Relaxed surfaces of Pb5Te2Ba2 (P4/nmm)

Miller indices refer to the conventional cell with roughly a = 5.0 Å, c = 27.4 Å. A slab's termination, or an adsorbate's site, needn't be the most stable one. Unless it was free, the lattice is the bulk crystal's, which may come from another functional.

A (001) slab (4 Ba, 10 Pb and 4 Te atoms), relaxed in r2SCAN+rVV10 with the first 10 atoms held:
18
Lattice="4.9057 0 0 0 4.9057 0 0 0 40.0903" pbc="T T F"
Pb 2.453 0 13.023
Pb 0 2.453 13.26
Pb 0 0 15.688
Pb 2.453 2.453 15.688
Pb 2.453 0 17.929
Pb 0 2.453 18.382
Ba 2.453 0 21.565
Te 0 2.453 21.667
Te 2.453 0 25.093
Ba 0 2.453 25.144
Pb 2.453 0 8.166
Pb 0 2.453 8.188
Pb 0 0 10.513
Pb 2.453 2.453 10.513
Ba 2.453 0 28.642
Te 0 2.453 28.644
Ba 0 2.453 32.088
Te 2.453 0 32.156
